Relaxed structures from a DFT study of Fe on Co's site at the prismatic ⟨a⟩ edge dislocation in Co (P63/mmc)

They can include metastable forms and reference structures, such as a clean host or a free molecule. Learned potentials proposed many of the starting structures, and made any amorphous part.

The defect in the dipole's cell (Co647Fe, net moment 1073.8 μB), relaxed in RPBE with the first 420 atoms held:
648
Lattice="34.2018 0 0 1.196 26.1624 0 0 0 8.156" pbc="T T T"
Co 30.947 1.248 0.001
Co 15.282 1.448 0.001
Co 33.582 1.363 0.001
Co 2.027 1.491 0.001
Co 4.681 1.609 0.001
Co 12.645 1.569 0.001
Co 7.336 1.68 0.001
Co 10.004 1.654 0.001
Co 27.003 3.29 0.001
Co 29.584 3.343 0.001
Co 19.279 3.416 0.001
Co 32.184 3.433 0.001
Co 0.604 3.548 0.001
Co 16.681 3.523 0.001
Co 14.055 3.643 0.001
Co 3.256 3.677 0.001
Co 5.948 3.788 0.001
Co 8.689 3.794 0.001
Co 11.393 3.764 0.001
Co 20.625 5.539 0.001
Co 23.17 5.476 0.001
Co 25.712 5.454 0
Co 28.258 5.478 0
Co 30.814 5.542 0
Co 18.069 5.632 0.001
Co 33.387 5.639 0
Co 15.489 5.74 0.001
Co 1.791 5.756 0
Co 4.462 5.893 0
Co 12.86 5.859 0.001
Co 7.307 5.96 0.001
Co 10.089 5.976 0.001
Co 24.451 7.643 0
Co 26.961 7.641 0
Co 21.945 7.691 0.001
Co 29.471 7.686 0
Co 19.448 7.778 0.001
Co 31.973 7.774 0
Co 16.964 7.889 0.001
Co 34.456 7.896 0.001
Co 14.511 8.026 0.001
Co 2.693 8.055 0.001
Co 12.108 8.194 0.001
Co 5.075 8.252 0.001
Co 7.418 8.374 0.002
Co 9.756 8.363 0.001
Co 25.699 9.824 0
Co 28.177 9.848 0
Co 20.755 9.941 0.001
Co 23.222 9.857 0
Co 30.647 9.928 0
Co 33.101 10.05 0.001
Co 18.301 10.056 0.001
Co 1.332 10.203 0.001
Co 15.864 10.191 0.001
Co 13.442 10.341 0.001
Co 3.75 10.373 0.001
Co 6.172 10.517 0.001
Co 11.025 10.488 0.001
Co 8.597 10.565 0.001
Co 31.811 12.207 0.001
Co 17.148 12.363 0.001
Co 34.24 12.359 0.001
Co 2.466 12.515 0.001
Co 14.72 12.501 0.001
Co 4.905 12.645 0.001
Co 12.286 12.629 0.001
Co 7.365 12.718 0.001
Co 9.833 12.71 0.001
Co 32.974 14.515 0.001
Co 1.202 14.665 0.001
Co 3.648 14.791 0.001
Co 13.531 14.785 0.001
Co 6.114 14.875 0.001
Co 8.594 14.902 0.001
Co 11.071 14.87 0.001
Co 34.119 16.813 0.001
Co 2.369 16.935 0.001
Co 4.845 17.024 0.001
Co 12.322 17.026 0.001
Co 7.337 17.072 0.001
Co 9.833 17.072 0.001
Co 1.031 19.062 0.001
Co 3.535 19.158 0.001
Co 6.054 19.223 0.001
Co 8.577 19.248 0.001
Co 11.097 19.229 0.001
Co 13.61 19.169 0.001
Co 2.163 21.256 0.001
Co 4.732 21.344 0.001
Co 7.291 21.399 0.001
Co 9.845 21.406 0.001
Co 12.396 21.365 0.001
Co 34.966 23.315 0.001
Co 3.377 23.429 0.001
Co 5.975 23.517 0.001
Co 11.141 23.542 0.001
Co 13.726 23.47 0.001
Co 8.561 23.56 0.001
Co 33.546 25.354 0.001
Co 1.986 25.481 0.001
Co 15.089 25.548 0.001
Co 4.62 25.599 0.001
Co 12.473 25.646 0.001
Co 7.243 25.683 0.001
Co 9.857 25.705 0.001
Co 32.291 0.679 2.04
Co 0.731 0.806 2.04
Co 3.376 0.924 2.04
Co 13.939 0.867 2.04
Co 6.025 1.021 2.04
Co 8.662 1.047 2.04
Co 11.309 0.97 2.04
Co 28.304 2.644 2.04
Co 30.901 2.732 2.04
Co 17.96 2.802 2.04
Co 33.513 2.845 2.04
Co 15.352 2.922 2.04
Co 1.942 2.969 2.04
Co 12.724 3.042 2.04
Co 4.597 3.087 2.04
Co 10.064 3.137 2.04
Co 7.308 3.195 2.04
Co 21.884 4.802 2.04
Co 24.435 4.759 2.039
Co 26.988 4.764 2.04
Co 29.547 4.817 2.04
Co 19.329 4.884 2.04
Co 32.116 4.905 2.04
Co 0.498 5.011 2.04
Co 16.766 4.986 2.04
Co 3.113 5.12 2.04
Co 14.178 5.092 2.04
Co 5.794 5.2 2.04
Co 8.76 5.176 2.04
Co 11.54 5.184 2.04
Co 23.183 6.936 2.039
Co 25.704 6.915 2.039
Co 28.227 6.94 2.039
Co 20.671 6.998 2.04
Co 30.746 7.003 2.039
Co 18.172 7.089 2.04
Co 33.251 7.098 2.04
Co 1.523 7.213 2.04
Co 15.695 7.195 2.04
Co 3.937 7.349 2.04
Co 13.263 7.314 2.04
Co 10.896 7.438 2.04
Co 6.281 7.463 2.041
Co 8.582 7.479 2.041
Co 21.96 9.141 2.04
Co 24.448 9.093 2.039
Co 26.944 9.091 2.039
Co 29.437 9.137 2.039
Co 19.489 9.227 2.04
Co 31.914 9.225 2.04
Co 17.037 9.339 2.04
Co 34.367 9.346 2.04
Co 2.593 9.495 2.04
Co 14.605 9.47 2.04
Co 12.192 9.616 2.04
Co 5.001 9.655 2.04
Co 9.791 9.741 2.04
Co 7.399 9.761 2.041
Co 30.635 11.369 2.039
Co 18.31 11.501 2.04
Co 33.081 11.494 2.04
Co 1.31 11.644 2.04
Co 15.879 11.634 2.04
Co 3.734 11.798 2.04
Co 13.454 11.774 2.04
Co 6.161 11.919 2.04
Co 11.028 11.897 2.04
Co 8.596 11.958 2.04
Co 31.818 13.644 2.04
Co 34.246 13.8 2.04
Co 14.705 13.942 2.04
Co 2.472 13.952 2.04
Co 4.911 14.076 2.04
Co 7.362 14.142 2.04
Co 9.819 14.136 2.04
Co 12.267 14.062 2.04
Co 1.183 16.109 2.04
Co 3.635 16.233 2.04
Co 13.528 16.227 2.04
Co 6.105 16.314 2.04
Co 8.584 16.34 2.04
Co 11.061 16.309 2.04
Co 2.308 18.386 2.04
Co 4.811 18.475 2.04
Co 7.321 18.523 2.04
Co 9.83 18.522 2.04
Co 12.336 18.475 2.04
Co 35.093 20.521 2.04
Co 3.465 20.619 2.04
Co 13.654 20.628 2.04
Co 6.022 20.685 2.04
Co 8.568 20.71 2.04
Co 11.11 20.689 2.04
Co 2.094 22.727 2.04
Co 4.695 22.818 2.04
Co 12.416 22.836 2.04
Co 7.276 22.873 2.04
Co 9.846 22.879 2.04
Co 34.897 24.797 2.04
Co 3.33 24.912 2.04
Co 5.953 25.005 2.04
Co 8.555 25.049 2.04
Co 11.148 25.03 2.04
Co 13.756 24.95 2.04
Co 30.947 1.248 4.079
Co 15.282 1.448 4.079
Co 33.582 1.363 4.079
Co 2.027 1.491 4.079
Co 4.681 1.609 4.079
Co 12.645 1.569 4.079
Co 7.336 1.68 4.079
Co 10.004 1.654 4.079
Co 27.003 3.29 4.079
Co 29.584 3.343 4.079
Co 19.279 3.416 4.079
Co 32.184 3.433 4.079
Co 0.604 3.548 4.078
Co 16.681 3.523 4.079
Co 14.055 3.643 4.079
Co 3.256 3.677 4.079
Co 5.948 3.788 4.079
Co 8.689 3.794 4.079
Co 11.393 3.764 4.079
Co 20.625 5.539 4.079
Co 23.17 5.476 4.079
Co 25.712 5.454 4.078
Co 28.258 5.478 4.078
Co 30.814 5.542 4.078
Co 18.069 5.632 4.079
Co 33.387 5.639 4.078
Co 15.489 5.74 4.079
Co 1.791 5.756 4.078
Co 4.462 5.893 4.078
Co 12.86 5.859 4.079
Co 7.307 5.96 4.079
Co 10.089 5.976 4.079
Co 24.451 7.643 4.078
Co 26.961 7.641 4.078
Co 21.945 7.691 4.079
Co 29.471 7.686 4.078
Co 19.448 7.778 4.079
Co 31.973 7.774 4.078
Co 16.964 7.889 4.079
Co 34.456 7.897 4.079
Co 14.511 8.026 4.079
Co 2.693 8.055 4.079
Co 12.108 8.194 4.079
Co 5.075 8.252 4.079
Co 7.418 8.374 4.08
Co 9.756 8.363 4.079
Co 25.699 9.824 4.078
Co 28.177 9.848 4.078
Co 20.755 9.941 4.079
Co 23.222 9.857 4.078
Co 30.647 9.928 4.078
Co 33.101 10.05 4.079
Co 18.301 10.056 4.079
Co 1.332 10.203 4.079
Co 15.864 10.191 4.079
Co 13.442 10.341 4.079
Co 3.75 10.373 4.079
Co 6.172 10.517 4.079
Co 11.025 10.488 4.079
Co 8.597 10.565 4.079
Co 31.811 12.207 4.079
Co 17.148 12.363 4.079
Co 34.24 12.359 4.079
Co 2.466 12.515 4.079
Co 14.72 12.501 4.079
Co 4.905 12.645 4.079
Co 12.286 12.629 4.079
Co 7.365 12.718 4.079
Co 9.833 12.71 4.079
Co 32.974 14.515 4.079
Co 1.202 14.665 4.079
Co 3.648 14.791 4.079
Co 13.531 14.785 4.079
Co 6.114 14.875 4.079
Co 8.594 14.902 4.079
Co 11.071 14.87 4.079
Co 34.119 16.813 4.079
Co 2.369 16.935 4.079
Co 4.845 17.024 4.079
Co 12.322 17.026 4.079
Co 7.337 17.072 4.079
Co 9.833 17.072 4.079
Co 1.031 19.062 4.079
Co 3.535 19.158 4.079
Co 6.054 19.223 4.079
Co 8.577 19.248 4.079
Co 11.097 19.229 4.079
Co 13.61 19.169 4.079
Co 2.163 21.256 4.079
Co 4.732 21.344 4.079
Co 7.291 21.399 4.079
Co 9.845 21.406 4.079
Co 12.396 21.365 4.079
Co 34.966 23.315 4.079
Co 3.377 23.429 4.079
Co 5.975 23.517 4.079
Co 11.141 23.542 4.079
Co 13.726 23.47 4.079
Co 8.561 23.56 4.079
Co 33.546 25.354 4.079
Co 1.986 25.481 4.079
Co 15.089 25.548 4.079
Co 4.62 25.599 4.079
Co 12.473 25.646 4.079
Co 7.243 25.683 4.079
Co 9.857 25.705 4.079
Co 32.291 0.679 6.118
Co 0.731 0.806 6.118
Co 3.376 0.924 6.118
Co 13.939 0.867 6.118
Co 6.025 1.021 6.118
Co 8.662 1.047 6.118
Co 11.309 0.97 6.118
Co 28.304 2.644 6.118
Co 30.901 2.732 6.118
Co 17.96 2.802 6.118
Co 33.513 2.845 6.118
Co 15.352 2.922 6.118
Co 1.942 2.969 6.118
Co 12.724 3.042 6.118
Co 4.597 3.087 6.118
Co 10.064 3.137 6.118
Co 7.308 3.195 6.118
Co 21.884 4.802 6.118
Co 24.435 4.759 6.117
Co 26.988 4.764 6.118
Co 29.547 4.817 6.118
Co 19.329 4.884 6.118
Co 32.116 4.905 6.118
Co 0.498 5.011 6.118
Co 16.766 4.986 6.118
Co 3.113 5.12 6.118
Co 14.178 5.092 6.118
Co 5.794 5.2 6.118
Co 8.76 5.176 6.118
Co 11.54 5.184 6.118
Co 23.183 6.936 6.117
Co 25.704 6.915 6.117
Co 28.227 6.94 6.117
Co 20.671 6.998 6.118
Co 30.746 7.003 6.117
Co 18.172 7.089 6.118
Co 33.251 7.098 6.118
Co 1.523 7.213 6.118
Co 15.695 7.195 6.118
Co 3.937 7.349 6.118
Co 13.263 7.314 6.118
Co 10.896 7.438 6.118
Co 6.281 7.463 6.119
Co 8.582 7.479 6.119
Co 21.96 9.141 6.118
Co 24.448 9.093 6.117
Co 26.944 9.091 6.117
Co 29.437 9.137 6.117
Co 19.489 9.227 6.118
Co 31.914 9.225 6.118
Co 17.037 9.339 6.118
Co 34.367 9.346 6.118
Co 2.593 9.495 6.118
Co 14.605 9.47 6.118
Co 12.192 9.616 6.118
Co 5.001 9.655 6.118
Co 9.791 9.741 6.118
Co 7.399 9.761 6.119
Co 30.635 11.369 6.117
Co 18.31 11.501 6.118
Co 33.081 11.494 6.118
Co 1.31 11.644 6.118
Co 15.879 11.634 6.118
Co 3.734 11.798 6.118
Co 13.454 11.774 6.118
Co 6.161 11.919 6.118
Co 11.028 11.897 6.118
Co 8.596 11.958 6.118
Co 31.818 13.644 6.118
Co 34.246 13.8 6.118
Co 14.705 13.942 6.118
Co 2.472 13.952 6.118
Co 4.911 14.076 6.118
Co 7.362 14.142 6.118
Co 9.819 14.136 6.118
Co 12.267 14.062 6.118
Co 1.183 16.109 6.118
Co 3.635 16.233 6.118
Co 13.528 16.227 6.118
Co 6.105 16.314 6.118
Co 8.584 16.34 6.118
Co 11.061 16.309 6.118
Co 2.308 18.386 6.118
Co 4.811 18.475 6.118
Co 7.321 18.523 6.118
Co 9.83 18.522 6.118
Co 12.336 18.475 6.118
Co 35.093 20.521 6.118
Co 3.465 20.619 6.118
Co 13.654 20.628 6.118
Co 6.022 20.685 6.118
Co 8.568 20.71 6.118
Co 11.11 20.689 6.118
Co 2.094 22.727 6.118
Co 4.695 22.818 6.118
Co 12.416 22.836 6.118
Co 7.276 22.873 6.118
Co 9.846 22.879 6.118
Co 34.897 24.797 6.118
Co 3.33 24.912 6.118
Co 5.953 25.005 6.118
Co 8.555 25.049 6.118
Co 11.148 25.03 6.118
Co 13.756 24.95 6.118
Co 23.131 1.13 0
Co 25.722 1.112 0.001
Co 20.528 1.21 0.001
Co 28.329 1.161 0.001
Co 17.911 1.323 0.001
Co 21.863 3.328 0.001
Co 24.432 3.284 0
Co 24.464 12.028 0
Co 26.921 12.022 0
Co 22.016 12.104 0
Co 29.372 12.086 0
Co 19.578 12.225 0.001
Co 25.686 14.207 -0.001
Co 28.121 14.246 0
Co 23.253 14.267 0.001
Co 20.828 14.393 0
Co 30.549 14.364 0
Co 18.403 14.533 0.001
Co 15.972 14.668 0.001
Co 24.487 16.423 0.002
Co 26.881 16.404 0
Co 29.28 16.51 0
Co 19.674 16.696 0.001
Co 31.689 16.665 0.001
Co 17.243 16.829 0.001
Co 14.793 16.941 0.001
Co 23.375 18.737 0.019
Co 27.993 18.705 0.004
Co 30.342 18.813 0
Co 32.758 18.945 0.001
Co 18.58 18.973 0.001
Co 16.106 19.08 0.001
Co 22.725 20.965 0.012
Co 25.634 20.978 0.007
Co 28.508 20.97 0.003
Co 31.174 21.041 0.001
Co 20.092 21.075 0.002
Co 33.783 21.148 0.001
Co 17.51 21.183 0.001
Co 14.949 21.286 0.001
Co 27.008 22.99 0.003
Co 21.555 23.118 0.002
Co 29.698 23.084 0.001
Co 18.924 23.247 0.002
Co 32.34 23.193 0.001
Co 16.318 23.368 0.001
Co 25.619 25.108 0.001
Co 22.982 25.177 0.001
Co 28.267 25.153 0.001
Co 30.909 25.243 0.001
Co 20.344 25.296 0.001
Co 17.712 25.426 0.001
Co 21.81 0.51 2.04
Co 24.421 0.455 2.04
Co 27.038 0.484 2.04
Co 19.192 0.617 2.04
Co 29.66 0.565 2.04
Co 16.568 0.744 2.04
Co 23.137 2.62 2.04
Co 25.717 2.603 2.04
Co 20.553 2.693 2.04
Co 23.212 11.296 2.039
Co 25.689 11.262 2.039
Co 28.169 11.288 2.039
Co 20.751 11.381 2.04
Co 26.916 13.446 2.039
Co 21.995 13.537 2.039
Co 24.448 13.454 2.039
Co 29.377 13.517 2.039
Co 19.561 13.665 2.04
Co 17.134 13.805 2.04
Co 25.679 15.598 2.039
Co 28.107 15.648 2.039
Co 23.253 15.676 2.039
Co 20.835 15.824 2.039
Co 30.529 15.789 2.039
Co 18.414 15.976 2.04
Co 32.949 15.957 2.04
Co 15.979 16.112 2.04
Co 24.517 17.803 2.039
Co 26.853 17.784 2.039
Co 29.199 17.913 2.039
Co 22.161 17.961 2.039
Co 19.762 18.141 2.039
Co 31.584 18.104 2.04
Co 17.313 18.279 2.04
Co 34.026 18.262 2.04
Co 14.831 18.39 2.04
Co 24.235 20.209 2.039
Co 27.034 20.187 2.039
Co 21.409 20.301 2.039
Co 29.831 20.267 2.04
Co 18.785 20.428 2.04
Co 32.493 20.402 2.04
Co 16.208 20.537 2.04
Co 22.891 22.398 2.039
Co 25.621 22.373 2.039
Co 28.349 22.38 2.04
Co 20.223 22.524 2.04
Co 31.029 22.483 2.04
Co 17.596 22.646 2.04
Co 33.676 22.612 2.04
Co 14.999 22.753 2.04
Co 24.283 24.496 2.04
Co 26.954 24.491 2.04
Co 21.637 24.593 2.04
Co 29.606 24.558 2.04
Co 18.997 24.721 2.04
Co 32.254 24.67 2.04
Co 16.371 24.844 2.04
Co 23.131 1.13 4.079
Co 25.722 1.112 4.079
Co 20.529 1.21 4.079
Co 28.329 1.161 4.079
Co 17.911 1.323 4.079
Co 21.863 3.328 4.079
Co 24.432 3.284 4.079
Co 24.464 12.028 4.078
Co 26.921 12.022 4.078
Co 22.016 12.104 4.079
Co 29.372 12.086 4.078
Co 19.578 12.225 4.079
Co 25.686 14.207 4.079
Co 28.121 14.246 4.078
Co 23.253 14.267 4.078
Co 20.828 14.393 4.079
Co 30.549 14.364 4.079
Co 18.403 14.533 4.079
Co 15.972 14.668 4.079
Co 24.487 16.423 4.076
Co 26.881 16.404 4.078
Co 22.086 16.549 4.081
Co 29.28 16.51 4.079
Co 19.674 16.696 4.078
Co 31.689 16.665 4.079
Co 17.243 16.829 4.079
Co 14.793 16.941 4.079
Co 23.375 18.736 4.06
Co 25.688 18.675 4.079
Co 27.993 18.705 4.074
Co 21.008 18.848 4.081
Co 30.342 18.813 4.079
Co 32.758 18.945 4.079
Co 18.58 18.973 4.079
Co 16.106 19.08 4.079
Co 22.725 20.965 4.067
Co 25.635 20.978 4.071
Co 28.508 20.97 4.077
Co 31.174 21.041 4.079
Co 20.092 21.075 4.078
Co 33.783 21.148 4.079
Co 17.51 21.183 4.079
Co 14.949 21.286 4.079
Co 24.24 22.981 4.088
Co 27.008 22.99 4.077
Co 21.555 23.118 4.077
Co 29.698 23.084 4.078
Co 18.924 23.247 4.078
Co 32.34 23.193 4.079
Co 16.318 23.368 4.079
Co 25.619 25.108 4.078
Co 22.982 25.177 4.078
Co 28.267 25.153 4.079
Co 30.909 25.243 4.079
Co 20.344 25.296 4.079
Co 17.712 25.426 4.079
Co 21.809 0.511 6.118
Co 24.422 0.456 6.118
Co 27.039 0.485 6.118
Co 19.191 0.617 6.118
Co 29.661 0.565 6.118
Co 16.568 0.744 6.118
Co 23.137 2.62 6.118
Co 25.717 2.603 6.118
Co 20.553 2.694 6.118
Co 23.212 11.296 6.117
Co 25.689 11.263 6.117
Co 28.169 11.289 6.117
Co 20.751 11.381 6.118
Co 26.916 13.448 6.117
Co 21.995 13.538 6.117
Co 24.448 13.455 6.117
Co 29.376 13.518 6.117
Co 19.561 13.666 6.118
Co 17.134 13.805 6.118
Co 25.677 15.602 6.117
Co 23.252 15.676 6.117
Co 28.106 15.65 6.117
Co 20.835 15.826 6.117
Co 30.528 15.79 6.117
Co 18.414 15.976 6.118
Co 32.949 15.957 6.118
Co 15.979 16.112 6.118
Co 24.506 17.816 6.117
Co 26.848 17.789 6.117
Co 29.194 17.918 6.117
Co 22.163 17.974 6.117
Co 19.759 18.139 6.117
Co 31.582 18.104 6.118
Co 17.312 18.279 6.118
Co 34.026 18.262 6.118
Co 14.831 18.39 6.118
Fe 24.244 20.241 6.117
Co 27.067 20.188 6.117
Co 21.392 20.305 6.117
Co 29.829 20.27 6.118
Co 18.785 20.427 6.118
Co 32.493 20.402 6.118
Co 16.207 20.537 6.118
Co 22.878 22.404 6.117
Co 25.639 22.39 6.118
Co 28.356 22.385 6.118
Co 20.215 22.528 6.118
Co 31.03 22.484 6.118
Co 17.595 22.646 6.118
Co 33.676 22.612 6.118
Co 14.998 22.753 6.118
Co 24.281 24.5 6.117
Co 26.958 24.493 6.118
Co 21.634 24.594 6.118
Co 29.609 24.56 6.118
Co 18.995 24.722 6.118
Co 32.254 24.671 6.118
Co 16.37 24.845 6.118
Co 24.24 22.982 8.147
Co 22.086 16.549 8.154
Co 25.688 18.675 8.155
Co 21.008 18.848 8.155
